Relaxed structures: amorphous In61Al29Sn10 oxide

A learned potential made each cell by melting and quenching, and DFT then relaxed it at 0 K.

A cell of the glass, with its volume free (Al11In23O59Sn4), relaxed in r2SCAN+rVV10:
97
Lattice="10.7439 0 0 0 10.7439 0 0 0 10.7439" pbc="T T T"
O 8.994 1.931 0.031
In 0.026 9.33 0.092
Al 1.987 1.294 0.252
Sn 7.154 2.602 0.377
In 3.435 7.505 0.366
In 5.091 0.028 0.583
O 0.572 0.456 0.834
In 6.429 5.598 1.067
In 3.205 4.039 1.154
O 2.291 5.862 1.186
O 1.626 8.435 1.191
Sn 7.701 8.651 1.213
Al 10.016 1.466 1.465
O 10.103 5.557 1.475
Al 0.752 6.781 1.479
O 4.191 9.162 1.502
O 2.88 2.027 1.612
O 6.077 1.596 1.719
O 7.81 4.028 1.846
O 5.051 4.348 2.005
O 9.459 8.34 2.137
O 6.407 7.326 2.174
O 10.51 2.882 2.311
O 6.487 9.775 2.424
Al 9.499 4.255 2.497
O 9.118 0.53 2.625
In 2.406 9.202 2.95
Al 5.247 8.465 2.998
O 3.682 7.537 3.233
O 0.906 7.085 3.318
In 7.183 0.709 3.365
O 1.31 0.106 3.513
In 2.891 1.457 3.708
In 5.828 3.744 3.856
In 9.95 7.964 4.084
O 3.941 10.291 4.057
O 9.601 4.86 4.176
In 10.216 0.366 4.44
O 7.261 2.401 4.502
In 2.5 6.363 4.453
O 4.461 2.376 4.723
O 1.937 3.03 4.7
O 4.194 5.121 4.768
O 5.706 8.309 4.764
O 6.829 5.193 4.996
O 8.106 10.526 5.067
Al 8.474 5.588 5.331
O 8.472 7.342 5.317
In 0.16 3.696 5.528
O 10.648 9.33 5.487
O 9.887 1.94 5.673
In 4.184 9.366 5.941
Sn 3.449 3.676 6.003
O 1.65 5.25 6.045
In 5.474 6.372 6.034
O 2.761 7.838 6.026
In 7.263 8.967 6.108
In 7.892 1.62 6.367
O 9.176 5.039 6.843
O 6.413 0.257 7.212
O 5.3 3.306 7.204
O 5.547 8.145 7.253
O 3.936 5.639 7.396
In 10.223 9.088 7.518
O 3.531 10.522 7.526
O 2.819 2.582 7.551
O 0.248 7.094 7.589
O 0.337 3.546 7.738
Sn 2.275 6.776 7.684
O 9.28 0.344 7.948
O 6.728 5.723 7.916
In 4.765 1.446 7.956
Al 10.628 5.34 8.019
O 8.168 8.624 8.021
O 8.13 2.812 8.096
Al 8.025 4.553 8.26
In 10.036 2.066 8.82
Al 1.956 3.525 8.808
In 5.018 4.629 8.881
O 1.561 5.301 8.885
O 0.87 9.862 8.907
Al 2.626 9.866 8.882
In 6.495 7.524 9.038
O 2.989 8.126 9.097
In 7.571 10.506 9.057
O 9.388 5.074 9.322
O 6.083 1.273 9.814
O 1.136 2.391 9.911
O 3.496 3.613 9.89
O 6.788 4.213 10.04
O 3.172 0.212 10.204
O 5.039 6.378 10.299
O 6.269 9.219 10.32
O 0.004 7.266 10.55
Al 9.458 6.144 10.679
O 7.868 6.908 10.733
O 8.763 9.847 10.713

A cell of the glass, with its volume free (Al11In23O59Sn4), relaxed in r2SCAN+rVV10:
97
Lattice="10.7028 0 0 0 10.7028 0 0 0 10.7028" pbc="T T T"
In 3.873 0.099 0.031
In 7.179 1.389 0.154
O 0.474 1.81 0.281
Al 4.749 2.997 0.277
In 9.654 7.938 0.291
In 1.659 3.474 0.428
O 2.055 5.595 0.479
O 8.423 6.182 0.524
Al 9.084 4.509 0.569
In 3.968 6.585 0.553
O 0.361 9.458 0.582
O 5.862 10.466 0.764
O 3.306 2.293 1.002
O 5.731 7.358 1.287
O 6.021 2.647 1.382
O 8.689 0.852 1.512
O 10.53 4.157 1.548
O 8.038 8.526 1.604
O 3.192 10.297 1.989
In 10.272 2.036 2.206
Sn 7.259 6.395 2.203
O 0.028 7.395 2.199
O 7.959 4.42 2.26
In 1.287 5.71 2.447
In 1.109 9.449 2.472
O 3.246 6.766 2.569
In 8.007 10.216 2.88
In 2.981 1.715 3.03
O 1.813 3.613 3.015
O 5.604 5.269 2.963
Sn 6.406 3.386 3.21
O 1.131 0.777 3.258
In 4.09 9.058 3.385
O 9.894 9.67 3.706
O 7.064 1.519 3.845
Al 4.348 6.135 3.818
O 4.55 2.732 3.924
O 7.853 7.104 4.038
O 9.857 2.24 4.216
In 9.876 7.584 4.18
O 2.144 8.734 4.221
O 6.635 9.64 4.336
O 0.563 5.939 4.411
O 5.106 7.609 4.441
O 4.25 0.106 4.628
In 0.474 3.838 4.777
Al 5.988 0.528 4.885
In 0.032 0.334 5.124
O 3.395 5.487 5.12
O 6.676 3.914 5.181
Al 6.719 7.936 5.23
In 1.965 7.039 5.628
In 8.168 2.454 5.748
In 3.881 3.456 5.757
O 1.885 2.955 5.933
O 9.521 4.13 5.979
O 10.657 8.23 6.023
O 9.072 0.678 6.257
In 3.233 10.423 6.427
O 6.352 1.199 6.456
O 6.524 6.539 6.522
Al 6.502 4.798 6.707
O 7.514 8.741 6.672
O 1.273 0.22 6.799
O 3.003 8.341 6.894
O 3.891 1.713 7.121
O 0.779 5.918 7.248
O 4.91 4.355 7.378
Al 10.394 7.334 7.465
O 7.603 3.922 7.77
O 8.904 6.486 7.762
In 8.29 10.325 7.81
In 1.855 2.09 7.86
Sn 9.507 4.494 7.918
Al 7.417 7.452 7.907
Al 5.432 1.103 8.038
O 4.757 10.069 7.951
O 10.566 2.759 8.303
Sn 4.216 8.185 8.436
Al 4.027 4.666 8.829
O 6.966 0.649 8.943
O 3.426 6.342 8.865
O 5.979 7.484 8.997
O 0.367 7.92 9.02
O 2.457 3.82 9.064
O 9.761 0.291 9.163
In 1.367 5.928 9.238
O 2.42 0.487 9.28
O 8.268 8.561 9.293
In 0.83 9.964 9.358
O 4.939 1.899 9.637
Al 9.942 1.935 9.726
O 10.214 5.016 9.754
O 3.674 8.607 10.32
O 8.648 2.951 10.423
O 4.722 4.659 10.457
In 6.633 8.74 10.662

A cell of the glass, with its volume free (Al11In25O62Sn4), relaxed in r2SCAN+rVV10:
102
Lattice="10.9647 0 0 0 10.9647 0 0 0 10.9647" pbc="T T T"
O 9.599 2.015 0.186
Al 3.46 2.305 0.284
In 5.316 4.441 0.323
O 5.483 9.013 0.444
O 2.85 9.371 0.495
O 1.831 1.787 0.767
O 0.338 3.826 0.838
O 8.511 7.782 0.801
O 10.746 10.269 0.834
In 9.17 4.049 0.929
Al 0.905 5.616 0.97
O 0.915 7.417 1.017
In 7.391 9.542 1.049
O 7.28 0.727 1.21
O 4.643 2.747 1.47
O 7.164 4.303 1.454
In 1.657 10.696 1.739
O 10.205 5.819 1.924
In 10.323 8.368 1.941
In 9.493 0.763 1.963
O 4.868 5.643 2.065
Sn 4.343 8.917 2.115
O 2.026 5.144 2.317
In 6.443 2.272 2.357
O 3.646 10.753 2.501
In 1.366 3.032 2.676
O 8.776 9.809 2.681
O 8.684 2.535 2.77
O 0.396 1.114 2.95
Al 3.428 5.862 3.085
In 6.629 5.349 3.229
O 0.801 9.3 3.205
O 6.074 8.975 3.257
O 3.593 7.6 3.361
Al 10.308 5.504 3.622
O 2.971 2.475 3.828
O 6.268 0.928 3.998
O 10.884 3.871 4.023
O 6.035 3.551 4.101
O 8.63 5.039 4.063
Al 9.198 3.341 4.214
In 4.046 0.546 4.36
In 7.59 10.307 4.373
O 6.645 6.717 4.701
In 0.482 10.694 4.678
O 3.398 5.288 4.844
O 10.55 6.699 4.822
O 9.461 0.123 5.041
Al 5.687 8.243 5.01
O 4.6 9.674 5.327
O 2.271 0.34 5.477
Sn 6.462 2.33 5.621
O 8.476 2.727 5.648
In 3.251 3.318 5.636
O 7.312 8.802 5.844
In 8.399 6.716 5.867
O 4.584 1.704 6.032
Al 3.413 6.392 6.211
O 2.033 7.479 6.288
Al 0.452 6.697 6.357
O 4.815 7.414 6.414
O 7.211 0.588 6.488
In 2.93 9.441 6.557
Sn 9.172 1.126 6.787
O 10.934 2.074 6.758
O 0.766 9.933 6.821
O 10.046 7.549 7.128
O 8.545 5.141 7.237
O 0.825 5.182 7.215
O 5.908 3.354 7.286
O 2.791 2.854 7.634
In 1.513 1.002 7.713
Al 10.517 9.098 7.71
In 10.193 3.904 7.818
O 3.615 5.531 7.757
In 7.199 9.782 7.752
O 9.268 10.326 7.846
O 3.281 10.861 8.051
In 4.754 1.769 8.295
O 8.671 2.325 8.409
In 5.098 6.965 8.487
In 7.29 4.104 8.621
O 7.045 7.873 8.567
Sn 2.229 4.519 8.82
O 6.055 0.033 8.973
O 3.559 8.267 8.991
O 0.654 3.336 9.24
O 0.092 8.912 9.376
O 0.387 0.76 9.552
O 6.138 5.694 9.778
O 8.923 4.925 9.948
In 4.255 10.085 9.909
O 6.316 2.847 9.993
O 3.977 1.135 10.141
In 7.66 1.252 10.109
In 8.047 6.802 10.054
Al 10.319 10.381 10.092
O 1.594 5.865 10.185
In 1.811 7.968 10.212
O 3.474 3.826 10.294
O 8.547 10.306 10.289
Al 0.376 2.282 10.633

A cell of the glass, with its volume free (Al12In24O62Sn4), relaxed in r2SCAN+rVV10:
102
Lattice="10.7709 0 0 0 10.7709 0 0 0 10.7709" pbc="T T T"
Al 0.097 0.761 0.216
O 2.064 0.808 0.206
O 6.501 1.805 0.29
O 0.393 2.686 0.337
O 7.931 4.533 0.263
O 2.699 6.592 0.257
O 9.117 1.275 0.392
O 0.239 7.749 0.784
O 3.291 9.594 0.778
Sn 2.378 2.732 0.906
In 8.842 6.54 0.914
Sn 6.122 3.68 1.074
In 7.542 10.75 1.178
In 4.365 7.902 1.406
In 9.366 3.251 1.487
O 0.428 10.388 1.649
O 4.304 2.815 1.721
Sn 1.305 6.208 1.695
O 8.775 8.805 1.688
Al 2.222 10.472 1.936
O 10.254 5.237 1.985
O 2.112 4.353 2.1
Al 10.496 8.867 2.262
O 5.508 5.225 2.416
O 2.359 1.389 2.635
O 7.472 3.289 2.603
O 5.812 8.86 2.626
O 3.036 6.859 2.849
O 8.144 6.544 2.988
O 7.97 0.376 3.086
O 10.418 2.344 3.076
Al 3.92 1.929 3.226
O 0.594 7.48 3.237
In 3.724 4.95 3.428
O 2.631 9.544 3.413
In 7.784 8.6 3.562
O 5.167 0.876 3.659
In 6.971 5.094 4.019
O 10.035 9.486 4.018
In 6.934 1.877 4.125
In 9.952 5.88 4.114
Al 2.361 7.947 4.145
In 9.785 0.737 4.195
In 1.197 2.916 4.325
O 3.302 3.055 4.427
In 4.922 9.734 4.417
O 0.98 4.941 4.623
O 5.916 3.513 4.918
O 8.752 4.372 4.953
O 3.947 8.053 5.168
O 6.969 9.621 5.167
O 9.054 7.379 5.43
O 3.703 5.526 5.476
O 6.388 6.67 5.458
O 8.246 1.319 5.646
O 1.56 7.533 5.73
O 0.14 1.817 5.779
In 10.584 8.668 6
In 4.451 3.708 6.327
Al 4.794 6.742 6.253
O 4.327 10.588 6.327
O 1.28 10.105 6.392
In 1.646 5.501 6.516
Al 7.685 7.193 6.528
Al 7.752 10.456 6.521
In 9.223 3.226 6.632
In 2.997 9.054 6.986
O 2.351 3.514 7.088
O 9.455 10.258 7.097
O 10.496 4.896 7.455
O 7.491 8.656 7.545
Sn 0.43 0.637 7.618
O 5.173 5.319 7.593
O 8.092 5.906 7.648
O 6.768 0.493 7.723
Al 5.031 0.617 7.698
O 4.608 7.814 7.692
O 4.648 2.309 7.889
O 10.463 7.721 8.062
O 7.739 3.148 8.151
O 10.243 2.239 8.361
Al 2.987 2.532 8.38
O 2.252 6.115 8.378
O 2.285 0.946 8.457
Al 9.613 6.196 8.547
In 6.852 4.822 8.903
In 5.94 8.835 9.047
O 2.297 9.061 8.977
In 9.132 9.112 9.069
In 0.563 3.87 9.181
O 4.601 10.509 9.175
In 7.745 1.513 9.386
In 4.048 6.012 9.38
O 10.66 10.527 9.503
In 1.221 7.464 9.64
O 2.616 3.495 9.816
O 8.533 7.21 9.794
Al 2.965 10.401 9.894
O 10.593 5.612 9.975
O 7.475 10.069 10.002
O 5.28 4.481 10.213
O 5.352 7.396 10.41

A cell of the glass, with its volume free (Al12In24O62Sn4), relaxed in r2SCAN+rVV10:
102
Lattice="10.7596 0 0 0 10.7596 0 0 0 10.7596" pbc="T T T"
O 7.339 4.661 0.045
In 6.469 0.547 0.182
In 8.416 8.292 0.184
In 5.876 6.173 0.583
O 0.285 1.155 0.704
Al 1.99 1.518 0.74
O 10.065 9.486 0.684
O 2.578 3.211 0.821
O 1.993 6.004 0.908
O 8.218 1.273 1.031
O 5.565 2.357 1.17
O 9.897 3.991 1.193
O 9.737 6.714 1.199
O 4.466 7.868 1.219
In 0.657 7.897 1.348
Al 4.27 3.6 1.417
In 7.977 3.205 1.693
O 7.226 7.406 1.736
O 2.851 0.491 1.867
Sn 9.702 0.405 1.993
O 5.856 10.379 1.993
O 4.642 5.235 2.079
In 0.843 4.524 2.221
Sn 3.251 6.74 2.429
O 2.18 8.506 2.659
In 4.725 1.143 2.769
In 5.875 8.546 2.834
O 7.245 4.661 2.945
In 8.665 6.291 3.125
O 1.021 2.704 3.211
O 4.053 3.085 3.214
O 8.689 9.805 3.182
Al 2.168 10.211 3.156
O 0.427 10.477 3.217
O 8.825 1.801 3.473
O 1.933 5.761 3.546
O 4.664 7.124 3.868
O 10.219 7.616 3.878
O 10.073 4.916 3.978
In 5.458 4.597 4.13
O 3.288 0.276 4.313
Al 10.224 9.333 4.271
In 2.457 2.364 4.616
In 10.15 2.91 4.583
In 7.733 0.346 4.67
O 5.737 1.062 4.666
O 6.287 9.302 4.858
O 7.434 6.537 4.953
In 0.571 6.247 5.165
Al 4.706 10.341 5.298
O 0.997 9.348 5.412
O 4.054 5.251 5.541
O 3.765 8.876 5.475
Al 3.915 7.047 5.564
O 9.397 10.255 5.607
O 6.488 3.547 5.659
O 0.708 1.801 5.824
Al 6.785 7.891 5.852
O 3.803 2.643 6.102
O 1.512 4.448 6.069
O 2.132 7.157 6.283
Al 5.63 2.079 6.354
O 9.273 3.341 6.448
In 7.933 4.967 6.364
Sn 0.26 0.039 6.639
Al 2.416 8.99 6.563
O 5.367 7.262 6.662
O 7.295 1.05 6.817
Al 3.208 4.247 6.814
O 9.678 6.307 6.775
O 4.896 0.243 6.921
O 7.733 8.525 7.19
O 2.115 10.597 7.357
In 0.344 3.854 7.653
Al 9.22 7.707 7.797
In 8.676 1.991 8.1
O 5.104 2.621 8.09
O 6.573 5.177 8.076
O 3.656 5.45 8.149
Al 5.189 6.356 8.141
O 10.681 8.726 8.082
In 6.536 10.159 8.077
O 3.194 8.376 8.175
In 3.436 1.245 8.272
O 2.315 3.204 8.285
O 10.26 0.709 8.358
In 1.472 7.312 8.558
O 9.575 3.631 9.001
O 0.781 5.493 9.185
Sn 6.181 3.671 9.38
O 8.831 7.007 9.371
O 7.211 2.006 9.539
O 5.424 7.275 9.611
O 4.965 10.563 9.588
In 0.525 10.372 9.836
O 2.33 0.759 9.949
In 2.605 4.609 9.884
O 7.597 9.846 9.859
In 3.902 8.835 10.112
In 9.504 5.23 10.305
O 1.71 8.596 10.387
O 4.655 4.402 10.491

A cell of the glass, with its volume free (Al11In25O62Sn4), relaxed in r2SCAN+rVV10:
102
Lattice="10.9914 0 0 0 10.9914 0 0 0 10.9914" pbc="T T T"
O 9.973 10.122 0.017
O 5.271 0.565 0.421
O 1.891 10.738 0.419
O 4.593 3.691 0.477
O 9.461 4.43 0.611
O 10.972 6.758 0.58
O 4.838 8.749 0.7
O 7.821 8.349 0.772
O 3.793 6.312 1.036
In 2.74 4.492 1.21
O 6.677 5.701 1.365
In 9.258 2.525 1.525
O 7.04 3.078 1.541
In 3.71 10.473 1.495
O 8.344 0.544 1.691
O 1.878 2.635 1.71
Al 9.878 10.671 1.703
Al 5.69 4.248 1.774
O 10.881 1.058 2.126
In 6.447 1.155 2.119
In 10.559 5.447 2.276
O 2.762 8.757 2.33
Sn 7.436 7.286 2.443
Al 4 7.482 2.357
O 10.404 9.196 2.446
O 1.554 5.173 2.824
Al 1.131 9.078 2.834
O 3.251 0.961 2.98
Al 1.47 1.328 2.99
O 5.39 10.578 3.094
O 9.717 3.661 3.202
O 4.586 4.109 3.18
O 5.627 7.656 3.167
O 9.12 6.526 3.38
O 7.933 8.805 3.805
O 1.292 10.563 3.794
O 3.495 6.704 3.945
O 0.814 7.79 4.015
O 6.049 1.769 4.077
Al 4.443 0.899 4.261
O 1.14 2.508 4.321
In 2.648 3.957 4.308
O 6.848 5.182 4.294
In 9.843 8.463 4.489
Al 10.409 2.842 4.57
In 6.329 9.684 4.741
Al 2.013 6.843 4.83
Sn 5.702 3.553 4.89
O 9.836 1.309 5.116
In 5.306 6.594 5.093
O 3.879 2.392 5.29
In 8.612 5.525 5.421
In 2.269 9.924 5.489
O 4.23 10.628 5.525
O 1.638 5.331 5.588
O 10.104 4.108 5.822
O 4.612 4.884 6.033
O 9.763 7.181 6.233
O 2.397 7.948 6.186
O 5.673 8.269 6.168
O 10.591 9.633 6.197
O 6.828 3.154 6.488
O 6.949 10.631 6.502
O 1.727 0.482 6.714
Sn 10.679 0.604 6.718
Al 0.535 4.566 6.72
O 7.21 5.965 6.903
In 3.195 1.909 7.302
O 1.54 3.258 7.324
Al 10.379 8.358 7.467
In 5.214 9.886 7.521
In 7.104 1.418 7.592
O 9.169 1.426 7.832
In 5.912 4.532 7.846
Al 2.416 7.866 7.948
O 5.04 0.97 8.14
O 0.479 5.533 8.179
In 7.486 7.349 8.361
O 3.346 9.324 8.363
O 4.159 3.539 8.466
O 0.831 8.342 8.507
O 0.094 0.037 8.661
In 2.464 4.657 8.693
O 9.098 8.69 8.652
O 3.245 6.589 8.807
O 5.994 8.645 9.128
O 6.813 3.157 9.359
In 1.916 10.401 9.357
O 2.723 1.448 9.458
O 6.104 5.919 9.466
O 7.448 0.219 9.626
Sn 9.395 0.472 9.622
O 8.816 6.211 9.682
In 4.905 2.17 10.002
In 10.687 5.252 10.075
In 4.661 7.173 10.281
O 1.504 4.169 10.48
O 10.172 2.023 10.603
In 7.535 4.738 10.617
In 9.655 8.09 10.681
In 6.506 9.8 10.837
In 1.258 1.884 10.927
